Relaxed crystal structures

LiCd2AlTe4 (I-42m), relaxed in r2SCAN+rVV10:
{"group": "I-42m", "cell": {"a": 6.44, "c": 12.364}, "sites": [["Al", "2a", 0, 0, 0], ["Li", "2b", 0, 0, 0.5], ["Cd", "4d", 0, 0.5, 0.25], ["Te", "8i", 0.2414, 0.2414, 0.1156]]}

MgCdTe2 (P-4m2), relaxed in r2SCAN+rVV10:
{"group": "P-4m2", "cell": {"a": 4.711, "c": 5.653}, "sites": [["Mg", "1a", 0, 0, 0], ["Cd", "1b", 0.5, 0.5, 0], ["Te", "2g", 0, 0.5, 0.2882]]}

LiCdAlTe3 (C222), relaxed in r2SCAN+rVV10:
{"group": "C222", "cell": {"a": 18.339, "b": 6.274, "c": 6.477}, "sites": [["Cd", "2a", 0, 0, 0], ["Cd", "2c", 0.5, 0, 0.5], ["Al", "4e", 0.3311, 0, 0], ["Li", "4f", 0.1733, 0, 0.5], ["Te", "8l", 0.0923, 0.2549, 0.2483], ["Te", "4k", 0.25, 0.25, 0.7674]]}

LiCdAlTe3 (C2221), relaxed in r2SCAN+rVV10:
{"group": "C222_1", "cell": {"a": 18.271, "b": 6.473, "c": 6.329}, "sites": [["Al", "4a", 0.0795, 0, 0], ["Li", "4a", 0.4203, 0, 0], ["Cd", "4a", 0.7554, 0, 0], ["Te", "4b", 0, 0.2345, 0.25], ["Te", "8c", 0.1585, 0.2485, 0.7656]]}

LiCd2AlTe4 (Pmn21), relaxed in r2SCAN+rVV10:
{"group": "Pmn2_1", "cell": {"a": 9.06, "b": 7.701, "c": 7.358}, "sites": [["Al", "2a", 0, 0.8263, 0], ["Li", "2a", 0, 0.1595, 0.4973], ["Cd", "4b", 0.2469, 0.3279, 0.003], ["Te", "2a", 0, 0.8323, 0.3561], ["Te", "2a", 0, 0.1436, 0.8701], ["Te", "4b", 0.2569, 0.3225, 0.3873]]}

Mg2CdTe3 (Cmc21), relaxed in r2SCAN+rVV10:
{"group": "Cmc2_1", "cell": {"a": 4.578, "b": 23.71, "c": 7.475}, "sites": [["Cd", "4a", 0, 0.0558, 0], ["Mg", "4a", 0, 0.3882, -0.0025], ["Mg", "4a", 0, 0.7228, -0.0015], ["Te", "4a", 0, 0.0568, 0.3781], ["Te", "4a", 0, 0.3875, 0.3707], ["Te", "4a", 0, 0.7226, 0.3725]]}
